Relaxed point defects in WMo2Te6 (Cmcm)

Each is one defect in a periodic cell, named by the atoms that it adds and removes. Nearby atoms may have rearranged, and its site needn't be the most stable one. Unless it was free, the lattice is the bulk crystal's, which may come from another functional.

Mo in place of one Te atom (Mo13Te35W6, charge -2), relaxed in r2SCAN+rVV10:
54
Lattice="5.3136 9.2032 0 5.3136 -9.2032 0 0 0 -14.1806" pbc="T T T"
Te 7.078 -2.12 -12.565
Te 3.557 -2.12 -12.539
Te 5.311 1.008 -12.472
Te 1.75 1.101 -12.487
Te 8.871 1.107 -12.462
Te 3.578 4.062 -12.484
Te 7.049 4.061 -12.507
Te 5.312 7.123 -12.431
Mo 5.298 -4.347 -11.847
W 5.325 -6.975 -10.749
W 5.332 -1.059 -10.741
Mo 1.776 -1.018 -10.681
Mo 8.831 -1.037 -10.685
Mo 3.558 2.063 -10.672
Mo 7.032 2.095 -10.666
Mo 3.275 -4.16 -10.563
Mo 7.314 -4.125 -10.572
W 5.326 5.055 -10.61
Te 8.895 1.069 -8.953
Te 5.313 -5.012 -8.906
Te 3.538 -2.032 -8.88
Te 7.096 -2.025 -8.857
Te 5.306 0.954 -8.908
Te 1.716 1.059 -8.929
Te 5.312 7.175 -8.895
Te 3.631 4.01 -8.739
Te 6.986 4.009 -8.707
Te 3.55 -4.109 -5.38
Te 7.087 -4.113 -5.37
Te 1.772 -1.048 -5.361
Te 8.858 -1.042 -5.374
Te 3.549 2.011 -5.36
Te 7.087 2.002 -5.355
Te 5.318 -7.183 -5.345
Te 5.319 -1.047 -5.325
Te 5.318 5.098 -5.318
W 5.309 -5.113 -3.57
Mo 7.119 -2.085 -3.55
Mo 1.799 0.985 -3.551
Mo 3.518 4.041 -3.555
Mo 7.135 4.046 -3.559
W 5.305 7.167 -3.556
Mo 3.533 -2.098 -3.549
W 5.316 1.009 -3.544
Mo 8.848 0.97 -3.55
Te 5.318 -7.169 -1.773
Te 5.319 -1.054 -1.764
Te 5.321 5.093 -1.791
Te 3.562 -4.125 -1.736
Te 7.07 -4.125 -1.743
Te 1.767 -1.048 -1.747
Te 8.858 -1.048 -1.73
Te 3.546 2.017 -1.739
Te 7.091 2.016 -1.746
